Relaxed crystal structures

YScSi2 (Amm2), relaxed in r2SCAN:
{"group": "Amm2", "cell": {"a": 3.758, "b": 4.148, "c": 10.257}, "sites": [["Y", "2a", 0, 0, 0.14], ["Si", "2a", 0, 0, 0.4195], ["Sc", "2b", 0.5, 0, 0.8609], ["Si", "2b", 0.5, 0, 0.5743]]}

YBeB2 (Pbam), relaxed in r2SCAN:
{"group": "Pbam", "cell": {"a": 7.661, "b": 7.093, "c": 3.79}, "sites": [["Y", "4g", 0.3139, 0.8237, 0], ["B", "4h", 0.0871, 0.5844, 0.5], ["Be", "4h", 0.0274, 0.8648, 0.5], ["B", "4h", 0.297, 0.5523, 0.5]]}

YSiB2 (Pbam), relaxed in r2SCAN:
{"group": "Pbam", "cell": {"a": 7.745, "b": 7.536, "c": 3.891}, "sites": [["Y", "4g", 0.3116, 0.8213, 0], ["B", "4h", 0.0858, 0.575, 0.5], ["Si", "4h", 0.0322, 0.8386, 0.5], ["B", "4h", 0.3007, 0.5425, 0.5]]}
